Relaxed structures from a DFT study of the W-terminated WC-type WC(0001) / hcp Ru(0001) junction

They can include metastable forms and reference structures, such as a clean host or a free molecule. Learned potentials proposed many of the starting structures, and made any amorphous part.

The stack (C39Ru80W52), relaxed in r2SCAN under constraints:
171
Lattice="10.6593 0 0 -5.3297 9.2312 0 0 0 33" pbc="T T F"
W 1.64 0.473 6.5
W 9.429 1.183 6.5
W 6.56 1.894 6.5
W 3.69 2.604 6.5
W 0.82 3.314 6.5
W -2.05 4.024 6.5
W 5.74 4.734 6.5
W 2.87 5.444 6.5
W 0 6.154 6.5
W -2.87 6.864 6.5
W 4.92 7.574 6.5
W 2.05 8.284 6.5
W -0.82 8.995 6.5
C 0 0 7.911
C 7.79 0.71 7.911
C 4.92 1.42 7.911
C 2.05 2.13 7.911
C -0.82 2.84 7.911
C 6.97 3.55 7.911
C 4.1 4.261 7.911
C 1.23 4.971 7.911
C -1.64 5.681 7.911
C 6.15 6.391 7.911
C 3.28 7.101 7.911
C 0.41 7.811 7.911
C -2.46 8.521 7.911
W 1.64 0.473 9.321
W 9.429 1.183 9.321
W 6.56 1.894 9.321
W 3.69 2.604 9.321
W 0.82 3.314 9.321
W -2.05 4.024 9.321
W 5.74 4.734 9.321
W 2.87 5.444 9.321
W 0 6.154 9.321
W -2.87 6.864 9.321
W 4.92 7.574 9.321
W 2.05 8.284 9.321
W -0.82 8.995 9.321
C 0.002 0 10.731
C 7.789 0.71 10.723
C 4.912 1.417 10.731
C 2.044 2.134 10.741
C -0.819 2.849 10.731
C 6.969 3.553 10.731
C 4.1 4.254 10.741
C 1.235 4.974 10.741
C -1.637 5.686 10.738
C 6.152 6.387 10.738
C 3.286 7.096 10.731
C 0.409 7.809 10.731
C -2.465 8.522 10.738
W 9.425 1.192 12.133
W 6.554 1.886 12.133
W -2.052 4.032 12.144
W -2.87 6.865 12.149
W 4.927 7.572 12.145
W 2.059 8.284 12.133
W -0.826 8.989 12.145
W 1.627 0.48 12.151
W 3.678 2.595 12.155
W 0.818 3.328 12.155
W 5.741 4.72 12.15
W 2.883 5.438 12.155
W 0.011 6.162 12.151
C 10.624 0.023 13.541
C 7.789 0.711 13.517
C 4.92 1.385 13.546
C -0.851 2.859 13.546
C 6.968 3.509 13.541
C 3.311 7.119 13.547
C 0.447 7.83 13.541
C 2 2.159 13.604
C 4.1 4.203 13.604
C 1.28 5 13.604
C -1.622 5.696 13.581
C 6.153 6.369 13.581
C -2.481 8.53 13.582
W 9.368 1.228 14.939
W 6.551 1.82 14.939
W -2.869 6.865 14.945
W 2.119 8.315 14.94
W 1.558 0.501 14.959
W 3.669 2.436 14.957
W 0.684 3.416 14.957
W -2.119 4.041 14.956
W 5.757 4.652 14.958
W 3.026 5.509 14.958
W 0.064 6.211 14.959
W 4.969 7.626 14.956
W -0.799 8.927 14.957
Ru 7.791 0.711 17.103
Ru -0.156 0.614 17.174
Ru 5.134 0.85 17.173
Ru -1.42 2.94 17.172
Ru 6.516 3.108 17.175
Ru -2.883 5.374 17.211
Ru -4.155 7.617 17.21
Ru -1.576 7.598 17.209
Ru 1.017 7.638 17.173
Ru 3.666 7.571 17.17
Ru 2.554 0.708 17.257
Ru 1.223 2.94 17.343
Ru 3.814 3.141 17.343
Ru -0.255 5.247 17.258
Ru 2.341 5.281 17.343
Ru 5.082 5.407 17.258
Ru 1.14 1.436 19.405
Ru 9.126 1.447 19.37
Ru 3.828 1.511 19.403
Ru 6.485 1.5 19.37
Ru -0.195 3.741 19.403
Ru 5.158 3.82 19.404
Ru 7.826 3.77 19.362
Ru -1.54 6.088 19.371
Ru 1.084 6.108 19.405
Ru 3.747 6.112 19.403
Ru 6.452 6.102 19.371
Ru -2.861 8.405 19.369
Ru -0.207 8.443 19.362
Ru 2.429 8.417 19.37
Ru 5.091 8.382 19.362
Ru 2.461 3.788 19.469
Ru -0.208 0.697 21.523
Ru 2.471 0.707 21.532
Ru 5.133 0.72 21.527
Ru 7.79 0.71 21.52
Ru -1.532 3.006 21.528
Ru 1.125 3.001 21.55
Ru 3.809 3.024 21.55
Ru 6.471 3.023 21.523
Ru -2.871 5.323 21.512
Ru -0.213 5.318 21.532
Ru 5.122 5.337 21.531
Ru -4.204 7.637 21.512
Ru -1.534 7.634 21.511
Ru 1.118 7.643 21.524
Ru 3.78 7.636 21.527
Ru 2.447 5.337 21.55
Ru 1.128 1.479 23.674
Ru 3.793 1.479 23.674
Ru 6.458 1.479 23.674
Ru 9.123 1.479 23.674
Ru -0.204 3.787 23.674
Ru 2.461 3.787 23.674
Ru 5.125 3.787 23.674
Ru 7.79 3.787 23.674
Ru -1.537 6.095 23.674
Ru 1.128 6.095 23.674
Ru 3.793 6.095 23.674
Ru 6.458 6.095 23.674
Ru -2.869 8.403 23.674
Ru -0.204 8.403 23.674
Ru 2.461 8.403 23.674
Ru 5.125 8.403 23.674
Ru -0.204 0.71 25.822
Ru 2.461 0.71 25.822
Ru 5.125 0.71 25.822
Ru 7.79 0.71 25.822
Ru -1.537 3.018 25.822
Ru 1.128 3.018 25.822
Ru 3.793 3.018 25.822
Ru 6.458 3.018 25.822
Ru -2.869 5.326 25.822
Ru -0.204 5.326 25.822
Ru 2.461 5.326 25.822
Ru 5.125 5.326 25.822
Ru -4.201 7.634 25.822
Ru -1.537 7.634 25.822
Ru 1.128 7.634 25.822
Ru 3.793 7.634 25.822

The stack (C39Ru80W52), relaxed in r2SCAN under constraints:
171
Lattice="10.6593 0 0 -5.3297 9.2312 0 0 0 33" pbc="T T F"
W 1.64 0.473 6.5
W 9.429 1.183 6.5
W 6.56 1.894 6.5
W 3.69 2.604 6.5
W 0.82 3.314 6.5
W -2.05 4.024 6.5
W 5.74 4.734 6.5
W 2.87 5.444 6.5
W 0 6.154 6.5
W -2.87 6.864 6.5
W 4.92 7.574 6.5
W 2.05 8.284 6.5
W -0.82 8.995 6.5
C 0 0 7.911
C 7.79 0.71 7.911
C 4.92 1.42 7.911
C 2.05 2.13 7.911
C -0.82 2.84 7.911
C 6.97 3.55 7.911
C 4.1 4.261 7.911
C 1.23 4.971 7.911
C -1.64 5.681 7.911
C 6.15 6.391 7.911
C 3.28 7.101 7.911
C 0.41 7.811 7.911
C -2.46 8.521 7.911
W 1.64 0.473 9.321
W 9.429 1.183 9.321
W 6.56 1.894 9.321
W 3.69 2.604 9.321
W 0.82 3.314 9.321
W -2.05 4.024 9.321
W 5.74 4.734 9.321
W 2.87 5.444 9.321
W 0 6.154 9.321
W -2.87 6.864 9.321
W 4.92 7.574 9.321
W 2.05 8.284 9.321
W -0.82 8.995 9.321
C 7.795 0.714 10.741
C 4.923 1.425 10.738
C 2.052 2.126 10.738
C -0.814 2.835 10.731
C 6.968 3.549 10.731
C 4.094 4.261 10.738
C 1.232 4.971 10.731
C -1.64 5.681 10.722
C 6.142 6.388 10.731
C 3.274 7.104 10.741
C 0.411 7.819 10.73
C -2.461 8.523 10.731
C 5.33 9.225 10.741
W 3.69 2.604 12.149
W 0.828 3.312 12.145
W -2.041 4.023 12.133
W 5.733 4.728 12.145
W -0.004 6.163 12.133
W -2.875 6.856 12.133
W -0.822 9.003 12.144
W 1.641 0.46 12.15
W 9.442 1.178 12.156
W 6.571 1.902 12.151
W 2.857 5.45 12.151
W 4.908 7.566 12.155
W 2.048 8.299 12.155
C -0.789 2.859 13.547
C 7.006 3.569 13.542
C 1.195 4.993 13.54
C -1.64 5.681 13.518
C 6.149 6.355 13.546
C 0.379 7.829 13.545
C -2.462 8.479 13.54
C 7.839 0.739 13.604
C 4.937 1.435 13.581
C 2.054 2.108 13.581
C 4.078 4.269 13.582
C 3.23 7.131 13.603
C 5.33 9.175 13.604
W 3.691 2.604 14.945
W -1.98 4.054 14.94
W -0.06 6.198 14.939
W -2.877 6.789 14.939
W 1.657 0.39 14.958
W 9.586 1.249 14.959
W 6.622 1.95 14.959
W 0.87 3.366 14.956
W 5.759 4.666 14.956
W 2.788 5.473 14.959
W 4.899 7.408 14.957
W 1.914 8.386 14.956
W -0.888 9.01 14.955
Ru -1.635 5.678 17.103
Ru 3.681 1.108 17.212
Ru -0.431 3.305 17.17
Ru 4.989 3.331 17.21
Ru 2.409 3.351 17.209
Ru 7.582 3.371 17.174
Ru 1.076 5.578 17.172
Ru 6.368 5.815 17.173
Ru -0.186 7.905 17.17
Ru -2.91 8.074 17.175
Ru 6.31 0.981 17.257
Ru 8.907 1.014 17.343
Ru 0.985 1.141 17.258
Ru 3.789 5.672 17.257
Ru 2.458 7.904 17.34
Ru 5.049 8.105 17.345
Ru -0.348 1.845 19.404
Ru 2.356 1.836 19.372
Ru 5.024 1.821 19.37
Ru 7.649 1.842 19.404
Ru 0.996 4.115 19.362
Ru 3.703 4.138 19.37
Ru -1.665 4.151 19.37
Ru 6.357 4.177 19.361
Ru -0.299 6.412 19.369
Ru 2.374 6.401 19.404
Ru -2.94 6.465 19.37
Ru 5.063 6.476 19.403
Ru -1.598 8.735 19.362
Ru 1.04 8.706 19.402
Ru -4.266 8.785 19.405
Ru 3.695 8.752 19.468
Ru 1.027 1.07 21.532
Ru 3.694 1.056 21.512
Ru 6.351 1.051 21.531
Ru -0.315 3.37 21.527
Ru 2.36 3.37 21.512
Ru 5.031 3.368 21.511
Ru 7.682 3.377 21.524
Ru -1.635 5.676 21.52
Ru 1.027 5.662 21.523
Ru 3.705 5.671 21.531
Ru 6.368 5.685 21.527
Ru -2.953 7.988 21.524
Ru -0.297 7.971 21.528
Ru 2.36 7.965 21.549
Ru 9.011 1.07 21.55
Ru 5.044 7.989 21.55
Ru -0.301 1.829 23.674
Ru 2.363 1.829 23.674
Ru 5.028 1.829 23.674
Ru 7.693 1.829 23.674
Ru -1.634 4.137 23.674
Ru 1.031 4.137 23.674
Ru 3.696 4.137 23.674
Ru 6.361 4.137 23.674
Ru -2.966 6.444 23.674
Ru -0.301 6.444 23.674
Ru 2.363 6.444 23.674
Ru 5.028 6.444 23.674
Ru -4.299 8.752 23.674
Ru -1.634 8.752 23.674
Ru 1.031 8.752 23.674
Ru 3.696 8.752 23.674
Ru 1.031 1.06 25.822
Ru 3.696 1.06 25.822
Ru 6.361 1.06 25.822
Ru 9.026 1.06 25.822
Ru -0.301 3.367 25.822
Ru 2.364 3.367 25.822
Ru 5.028 3.367 25.822
Ru 7.693 3.367 25.822
Ru -1.634 5.675 25.822
Ru 1.031 5.675 25.822
Ru 3.696 5.675 25.822
Ru 6.361 5.675 25.822
Ru -2.966 7.983 25.822
Ru -0.301 7.983 25.822
Ru 2.363 7.983 25.822
Ru 5.028 7.983 25.822

The stack (C39Ru80W52), relaxed in r2SCAN under constraints:
171
Lattice="10.6593 0 0 -5.3297 9.2312 0 0 0 33" pbc="T T F"
W 1.64 0.473 6.5
W 9.429 1.183 6.5
W 6.56 1.894 6.5
W 3.69 2.604 6.5
W 0.82 3.314 6.5
W -2.05 4.024 6.5
W 5.74 4.734 6.5
W 2.87 5.444 6.5
W 0 6.154 6.5
W -2.87 6.864 6.5
W 4.92 7.574 6.5
W 2.05 8.284 6.5
W -0.82 8.995 6.5
C 0 0 7.911
C 7.79 0.71 7.911
C 4.92 1.42 7.911
C 2.05 2.13 7.911
C -0.82 2.84 7.911
C 6.97 3.55 7.911
C 4.1 4.261 7.911
C 1.23 4.971 7.911
C -1.64 5.681 7.911
C 6.15 6.391 7.911
C 3.28 7.101 7.911
C 0.41 7.811 7.911
C -2.46 8.521 7.911
W 1.64 0.473 9.321
W 9.429 1.183 9.321
W 6.56 1.894 9.321
W 3.69 2.604 9.321
W 0.82 3.314 9.321
W -2.05 4.024 9.321
W 5.74 4.734 9.321
W 2.87 5.444 9.321
W 0 6.154 9.321
W -2.87 6.864 9.321
W 4.92 7.574 9.321
W 2.05 8.284 9.321
W -0.82 8.995 9.321
C 7.795 0.704 10.732
C 4.917 1.42 10.731
C 2.044 2.13 10.738
C -0.818 2.839 10.731
C 6.969 3.551 10.722
C 4.091 4.259 10.732
C 1.225 4.974 10.742
C -1.637 5.689 10.732
C 6.15 6.393 10.731
C 3.28 7.096 10.742
C 0.415 7.814 10.742
C -2.457 8.526 10.738
C -5.327 9.227 10.738
W 9.435 1.18 12.144
W 6.566 1.893 12.13
W 3.683 2.601 12.145
W -2.053 4.03 12.13
W 5.736 4.729 12.13
W -2.869 6.871 12.144
W 4.921 7.561 12.15
W 1.64 0.474 12.151
W 0.807 3.32 12.15
W 2.859 5.438 12.158
W -0.001 6.167 12.158
W 2.061 8.279 12.158
W -0.809 9.003 12.15
C 7.814 0.725 13.548
C 4.949 1.445 13.54
C -0.855 2.854 13.539
C 6.969 3.551 13.515
C 4.099 4.233 13.548
C -1.664 5.695 13.548
C 6.155 6.353 13.539
C 2.028 2.137 13.582
C 1.18 4.987 13.608
C 3.291 7.051 13.609
C 0.449 7.847 13.608
C -2.444 8.537 13.581
C 5.336 9.21 13.582
W 6.622 1.923 14.922
W -2.107 4.063 14.922
W 5.734 4.665 14.922
W 1.642 0.472 14.962
W 9.48 1.216 14.956
W 3.694 2.544 14.956
W 0.742 3.316 14.961
W 2.849 5.287 14.962
W -0.129 6.253 14.962
W -2.923 6.89 14.956
W 4.958 7.508 14.96
W 2.197 8.347 14.962
W -0.781 9.061 14.961
Ru 6.971 3.549 17.108
Ru 2.973 1.199 17.202
Ru 5.585 1.241 17.199
Ru 8.166 1.228 17.188
Ru 0.342 1.26 17.202
Ru -1.002 3.499 17.198
Ru 1.769 3.585 17.227
Ru 4.365 3.672 17.187
Ru -2.277 5.742 17.188
Ru 5.668 5.901 17.201
Ru -1.055 8.035 17.227
Ru -3.727 8.184 17.203
Ru 4.208 8.253 17.226
Ru 0.375 5.776 17.358
Ru 3.01 5.951 17.361
Ru 1.54 8.142 17.36
Ru 5.632 2.781 19.34
Ru 8.3 2.772 19.34
Ru 6.976 5.087 19.341
Ru 4.283 0.434 19.382
Ru 1.64 0.469 19.385
Ru 6.939 0.474 19.388
Ru 9.636 0.497 19.4
Ru 0.349 2.776 19.382
Ru 2.996 2.761 19.401
Ru -1.014 5.056 19.388
Ru 4.325 5.108 19.39
Ru -2.383 7.38 19.398
Ru 5.618 7.429 19.383
Ru 1.681 5.068 19.451
Ru 0.274 7.365 19.451
Ru 2.964 7.435 19.452
Ru 0.312 1.244 21.531
Ru 2.974 1.233 21.531
Ru 5.631 1.243 21.522
Ru 8.294 1.248 21.519
Ru -1.024 3.539 21.522
Ru 1.652 3.536 21.541
Ru 4.318 3.549 21.519
Ru 6.971 3.546 21.484
Ru -2.361 5.843 21.519
Ru 5.645 5.858 21.523
Ru -3.695 8.163 21.531
Ru -1.04 8.157 21.54
Ru 4.308 8.177 21.54
Ru 0.307 5.839 21.559
Ru 2.986 5.862 21.559
Ru 1.627 8.171 21.559
Ru 1.639 0.47 23.678
Ru 4.304 0.47 23.678
Ru 6.969 0.47 23.678
Ru 9.634 0.47 23.678
Ru 0.307 2.778 23.678
Ru 2.972 2.778 23.678
Ru 5.636 2.778 23.678
Ru 8.301 2.778 23.678
Ru -1.026 5.085 23.678
Ru 1.639 5.085 23.678
Ru 4.304 5.085 23.678
Ru 6.969 5.085 23.678
Ru -2.358 7.393 23.678
Ru 0.307 7.393 23.678
Ru 2.972 7.393 23.678
Ru 5.636 7.393 23.678
Ru 0.307 1.239 25.826
Ru 2.972 1.239 25.826
Ru 5.636 1.239 25.826
Ru 8.301 1.239 25.826
Ru -1.026 3.547 25.826
Ru 1.639 3.547 25.826
Ru 4.304 3.547 25.826
Ru 6.969 3.547 25.826
Ru -2.358 5.855 25.826
Ru 0.307 5.855 25.826
Ru 2.972 5.855 25.826
Ru 5.636 5.855 25.826
Ru -3.69 8.162 25.826
Ru -1.026 8.162 25.826
Ru 1.639 8.162 25.826
Ru 4.304 8.162 25.826

The stack (C39Ru79W52), relaxed in r2SCAN under constraints:
170
Lattice="10.6593 0 0 -5.3297 9.2312 0 0 0 33" pbc="T T F"
W 1.64 0.473 6.5
W 9.429 1.183 6.5
W 6.56 1.894 6.5
W 3.69 2.604 6.5
W 0.82 3.314 6.5
W -2.05 4.024 6.5
W 5.74 4.734 6.5
W 2.87 5.444 6.5
W 0 6.154 6.5
W -2.87 6.864 6.5
W 4.92 7.574 6.5
W 2.05 8.284 6.5
W -0.82 8.995 6.5
C 0 0 7.911
C 7.79 0.71 7.911
C 4.92 1.42 7.911
C 2.05 2.13 7.911
C -0.82 2.84 7.911
C 6.97 3.55 7.911
C 4.1 4.261 7.911
C 1.23 4.971 7.911
C -1.64 5.681 7.911
C 6.15 6.391 7.911
C 3.28 7.101 7.911
C 0.41 7.811 7.911
C -2.46 8.521 7.911
W 1.64 0.473 9.321
W 9.429 1.183 9.321
W 6.56 1.894 9.321
W 3.69 2.604 9.321
W 0.82 3.314 9.321
W -2.05 4.024 9.321
W 5.74 4.734 9.321
W 2.87 5.444 9.321
W 0 6.154 9.321
W -2.87 6.864 9.321
W 4.92 7.574 9.321
W 2.05 8.284 9.321
W -0.82 8.995 9.321
C 10.655 0.003 10.736
C 7.793 0.715 10.724
C 4.914 1.421 10.724
C 2.039 2.133 10.745
C -0.813 2.849 10.745
C 6.973 3.557 10.73
C 4.1 4.256 10.736
C 1.233 4.96 10.745
C -1.635 5.683 10.736
C 6.15 6.391 10.735
C 3.284 7.095 10.73
C 0.411 7.806 10.724
C -2.467 8.521 10.73
W 9.424 1.199 12.148
W 6.554 1.899 12.128
W 3.679 2.592 12.148
W 5.74 4.73 12.142
W 0.016 6.151 12.148
W -2.867 6.866 12.143
W 4.916 7.576 12.142
W 2.056 8.287 12.128
W -0.822 8.988 12.129
W 1.623 0.475 12.152
W 0.82 3.314 12.192
W -2.041 4.038 12.152
W 2.877 5.429 12.152
C 7.766 0.732 13.521
C 4.912 1.39 13.521
C 6.962 3.546 13.538
C 3.279 7.11 13.538
C 0.44 7.821 13.521
C -2.452 8.518 13.539
C 10.614 0.028 13.573
C 2.014 2.107 13.625
C -0.822 2.883 13.625
C 4.098 4.208 13.574
C 1.268 4.952 13.625
C -1.593 5.706 13.574
C 6.15 6.391 13.575
W 1.607 0.379 14.947
W 6.495 1.886 14.927
W -2.115 4.098 14.947
W 5.734 4.713 14.94
W 2.967 5.463 14.947
W -2.848 6.869 14.94
W 4.905 7.59 14.94
W 2.075 8.344 14.927
W -0.781 8.944 14.928
W 9.326 1.264 14.954
W 3.672 2.475 14.954
W 0.121 6.204 14.954
W 0.82 3.315 15.081
Ru 7.54 0.911 17.102
Ru 4.874 1.103 17.102
Ru 6.299 3.334 17.145
Ru 3.429 7.791 17.142
Ru 0.71 7.929 17.101
Ru -1.936 8.046 17.145
Ru -0.353 0.965 17.247
Ru 2.152 1.256 17.222
Ru -1.627 3.192 17.223
Ru 3.444 3.471 17.247
Ru -0.63 5.509 17.245
Ru 1.937 5.495 17.222
Ru -3.23 5.646 17.207
Ru 4.866 5.655 17.205
Ru -4.505 7.873 17.205
Ru 8.829 1.723 19.339
Ru 3.525 1.815 19.34
Ru 6.187 1.761 19.332
Ru 4.858 4.084 19.326
Ru 7.524 4.061 19.336
Ru -1.864 6.426 19.327
Ru 0.768 6.407 19.338
Ru 3.446 6.37 19.337
Ru 6.15 6.392 19.349
Ru -3.175 8.745 19.337
Ru -0.516 8.739 19.332
Ru 2.122 8.676 19.332
Ru 4.8 8.665 19.327
Ru 0.834 1.823 19.392
Ru -0.475 4.05 19.391
Ru 2.109 4.072 19.393
Ru -0.51 0.996 21.505
Ru 2.163 1.014 21.492
Ru 4.825 1.019 21.482
Ru 7.491 0.995 21.482
Ru -1.84 3.302 21.491
Ru 0.822 3.314 21.509
Ru 3.495 3.32 21.506
Ru 6.164 3.311 21.476
Ru -3.171 5.621 21.47
Ru -0.521 5.627 21.505
Ru 2.142 5.625 21.492
Ru 4.815 5.617 21.471
Ru -4.51 7.934 21.47
Ru -1.846 7.941 21.477
Ru 0.807 7.929 21.483
Ru 3.477 7.921 21.477
Ru 0.822 1.775 23.629
Ru 3.486 1.775 23.629
Ru 6.151 1.775 23.629
Ru 8.816 1.775 23.629
Ru -0.511 4.083 23.629
Ru 2.154 4.083 23.629
Ru 4.819 4.083 23.629
Ru 7.484 4.083 23.629
Ru -1.843 6.391 23.629
Ru 0.822 6.391 23.629
Ru 3.486 6.391 23.629
Ru 6.151 6.391 23.629
Ru -3.176 8.699 23.629
Ru -0.511 8.699 23.629
Ru 2.154 8.699 23.629
Ru 4.819 8.699 23.629
Ru -0.511 1.006 25.777
Ru 2.154 1.006 25.777
Ru 4.819 1.006 25.777
Ru 7.484 1.006 25.777
Ru -1.843 3.314 25.777
Ru 0.822 3.314 25.777
Ru 3.486 3.314 25.777
Ru 6.151 3.314 25.777
Ru -3.176 5.622 25.777
Ru -0.511 5.622 25.777
Ru 2.154 5.622 25.777
Ru 4.819 5.622 25.777
Ru -4.508 7.93 25.777
Ru -1.843 7.93 25.777
Ru 0.822 7.93 25.777
Ru 3.486 7.93 25.777

The stack (C39Ru78W52), relaxed in r2SCAN under constraints:
169
Lattice="10.6593 0 0 -5.3297 9.2312 0 0 0 33" pbc="T T F"
W 1.64 0.473 6.5
W 9.429 1.183 6.5
W 6.56 1.894 6.5
W 3.69 2.604 6.5
W 0.82 3.314 6.5
W -2.05 4.024 6.5
W 5.74 4.734 6.5
W 2.87 5.444 6.5
W 0 6.154 6.5
W -2.87 6.864 6.5
W 4.92 7.574 6.5
W 2.05 8.284 6.5
W -0.82 8.995 6.5
C 0 0 7.911
C 7.79 0.71 7.911
C 4.92 1.42 7.911
C 2.05 2.13 7.911
C -0.82 2.84 7.911
C 6.97 3.55 7.911
C 4.1 4.261 7.911
C 1.23 4.971 7.911
C -1.64 5.681 7.911
C 6.15 6.391 7.911
C 3.28 7.101 7.911
C 0.41 7.811 7.911
C -2.46 8.521 7.911
W 1.64 0.473 9.321
W 9.429 1.183 9.321
W 6.56 1.894 9.321
W 3.69 2.604 9.321
W 0.82 3.314 9.321
W -2.05 4.024 9.321
W 5.74 4.734 9.321
W 2.87 5.444 9.321
W 0 6.154 9.321
W -2.87 6.864 9.321
W 4.92 7.574 9.321
W 2.05 8.284 9.321
W -0.82 8.995 9.321
C 7.783 0.715 10.737
C 4.925 1.427 10.734
C 2.05 2.135 10.724
C -0.828 2.842 10.734
C 6.969 3.551 10.749
C 4.107 4.264 10.736
C 1.229 4.97 10.73
C -1.64 5.673 10.737
C 6.152 6.383 10.734
C 3.281 7.101 10.73
C 0.41 7.812 10.73
C -2.456 8.519 10.724
C 5.326 9.229 10.724
W 1.64 0.473 12.124
W 9.42 1.179 12.147
W 3.69 2.614 12.146
W 0.809 3.31 12.137
W 2.873 5.445 12.137
W -0.001 6.151 12.137
W -2.861 6.859 12.147
W 4.928 7.567 12.138
W 2.047 8.287 12.137
W -0.818 9.006 12.137
W 6.558 1.9 12.174
W -2.055 4.019 12.174
W 5.746 4.732 12.174
C 2.035 2.127 13.517
C 1.224 4.943 13.549
C 3.306 7.109 13.55
C 0.39 7.83 13.549
C -2.455 8.536 13.517
C -5.319 9.22 13.517
C 7.784 0.7 13.576
C 4.916 1.457 13.582
C -0.849 2.82 13.582
C 6.97 3.551 13.643
C 4.094 4.271 13.575
C -1.628 5.681 13.575
C 6.183 6.376 13.583
W 1.64 0.473 14.917
W 0.781 3.262 14.932
W 2.852 5.477 14.916
W 0.039 6.153 14.916
W 4.983 7.566 14.933
W 2.03 8.252 14.915
W -0.844 9.055 14.932
W 9.447 1.091 14.951
W 6.557 1.89 15.029
W 3.6 2.635 14.95
W -2.046 4.025 15.028
W 5.738 4.738 15.029
W -2.797 6.926 14.951
Ru 1.843 2.004 17.066
Ru 4.711 1.975 17.125
Ru -1.197 2.384 17.125
Ru 6.973 3.553 17.115
Ru 6.735 6.293 17.125
Ru -2.46 8.766 17.065
Ru -5.112 9.112 17.066
Ru 3.115 4.32 17.159
Ru 0.432 4.387 17.182
Ru -1.093 6.504 17.158
Ru 1.642 6.626 17.197
Ru 4.186 6.7 17.184
Ru 0.309 8.795 17.182
Ru 2.905 9.056 17.156
Ru 4.285 0.447 19.259
Ru 1.644 0.473 19.274
Ru 6.954 0.508 19.314
Ru 9.632 0.521 19.319
Ru 0.342 2.773 19.257
Ru 3.018 2.762 19.319
Ru -1.044 5.054 19.312
Ru 1.678 5.08 19.316
Ru 4.349 5.086 19.313
Ru -2.395 7.368 19.318
Ru 0.286 7.37 19.316
Ru 2.962 7.43 19.317
Ru 5.629 7.429 19.258
Ru 5.678 2.815 19.361
Ru 8.253 2.796 19.36
Ru 6.983 5.037 19.36
Ru 1.654 2.014 21.439
Ru 0.318 4.309 21.444
Ru 2.987 4.314 21.436
Ru -1.033 6.617 21.435
Ru 1.642 6.625 21.438
Ru 4.311 6.639 21.443
Ru -5.027 8.942 21.439
Ru -2.359 8.921 21.44
Ru 0.299 8.93 21.444
Ru 2.973 8.946 21.436
Ru -1.011 2.015 21.468
Ru 4.306 1.996 21.468
Ru 6.967 2.009 21.479
Ru -2.351 4.313 21.478
Ru 5.642 4.323 21.478
Ru -3.698 6.632 21.469
Ru 1.642 0.472 23.591
Ru 4.307 0.472 23.591
Ru 6.972 0.472 23.591
Ru 9.637 0.472 23.591
Ru 0.31 2.78 23.591
Ru 2.975 2.78 23.591
Ru 5.64 2.78 23.591
Ru 8.305 2.78 23.591
Ru -1.022 5.087 23.591
Ru 1.642 5.087 23.591
Ru 4.307 5.087 23.591
Ru 6.972 5.087 23.591
Ru -2.355 7.395 23.591
Ru 0.31 7.395 23.591
Ru 2.975 7.395 23.591
Ru 5.64 7.395 23.591
Ru -1.022 2.01 25.739
Ru 1.642 2.01 25.739
Ru 4.307 2.01 25.739
Ru 6.972 2.01 25.739
Ru -2.355 4.318 25.739
Ru 0.31 4.318 25.739
Ru 2.975 4.318 25.739
Ru 5.64 4.318 25.739
Ru -3.687 6.626 25.739
Ru -1.022 6.626 25.739
Ru 1.642 6.626 25.739
Ru 4.307 6.626 25.739
Ru -5.02 8.934 25.739
Ru -2.355 8.934 25.739
Ru 0.31 8.934 25.739
Ru 2.975 8.934 25.739

One of the parted halves (C39W52), relaxed in r2SCAN with the first 39 atoms held:
91
Lattice="10.6593 0 0 -5.3297 9.2312 0 0 0 33" pbc="T T F"
W 1.64 0.473 6.5
W 9.429 1.183 6.5
W 6.56 1.894 6.5
W 3.69 2.604 6.5
W 0.82 3.314 6.5
W -2.05 4.024 6.5
W 5.74 4.734 6.5
W 2.87 5.444 6.5
W 0 6.154 6.5
W -2.87 6.864 6.5
W 4.92 7.574 6.5
W 2.05 8.284 6.5
W -0.82 8.995 6.5
C 0 0 7.911
C 7.79 0.71 7.911
C 4.92 1.42 7.911
C 2.05 2.13 7.911
C -0.82 2.84 7.911
C 6.97 3.55 7.911
C 4.1 4.261 7.911
C 1.23 4.971 7.911
C -1.64 5.681 7.911
C 6.15 6.391 7.911
C 3.28 7.101 7.911
C 0.41 7.811 7.911
C -2.46 8.521 7.911
W 1.64 0.473 9.321
W 9.429 1.183 9.321
W 6.56 1.894 9.321
W 3.69 2.604 9.321
W 0.82 3.314 9.321
W -2.05 4.024 9.321
W 5.74 4.734 9.321
W 2.87 5.444 9.321
W 0 6.154 9.321
W -2.87 6.864 9.321
W 4.92 7.574 9.321
W 2.05 8.284 9.321
W -0.82 8.995 9.321
C 0 0 10.736
C 7.789 0.71 10.736
C 4.92 1.42 10.737
C 2.05 2.131 10.737
C -0.82 2.841 10.737
C 6.969 3.551 10.737
C 4.1 4.261 10.737
C 1.23 4.971 10.736
C -1.64 5.681 10.737
C 6.149 6.391 10.737
C 3.28 7.101 10.737
C 0.41 7.811 10.736
C -2.46 8.521 10.737
W 1.64 0.473 12.148
W 9.429 1.183 12.148
W 6.559 1.893 12.148
W 3.69 2.604 12.148
W 0.82 3.314 12.148
W -2.05 4.024 12.148
W 5.74 4.734 12.148
W 2.87 5.444 12.148
W 0 6.154 12.148
W -2.87 6.864 12.148
W 4.92 7.574 12.148
W 2.05 8.284 12.148
W -0.82 8.994 12.148
C 7.79 0.709 13.579
C 4.92 1.419 13.579
C 2.051 2.129 13.579
C -0.819 2.84 13.579
C 6.97 3.55 13.579
C 4.1 4.26 13.579
C 1.231 4.97 13.579
C -1.639 5.68 13.579
C 6.15 6.39 13.58
C 3.28 7.1 13.579
C 0.41 7.81 13.579
C -2.459 8.52 13.58
C -5.329 9.23 13.579
W 1.64 0.473 14.923
W 9.43 1.183 14.923
W 6.56 1.893 14.923
W 3.69 2.603 14.923
W 0.821 3.313 14.923
W -2.05 4.023 14.923
W 5.74 4.733 14.923
W 2.87 5.443 14.923
W 0.001 6.153 14.923
W -2.869 6.863 14.923
W 4.92 7.574 14.923
W 2.05 8.283 14.923
W -0.82 8.994 14.923
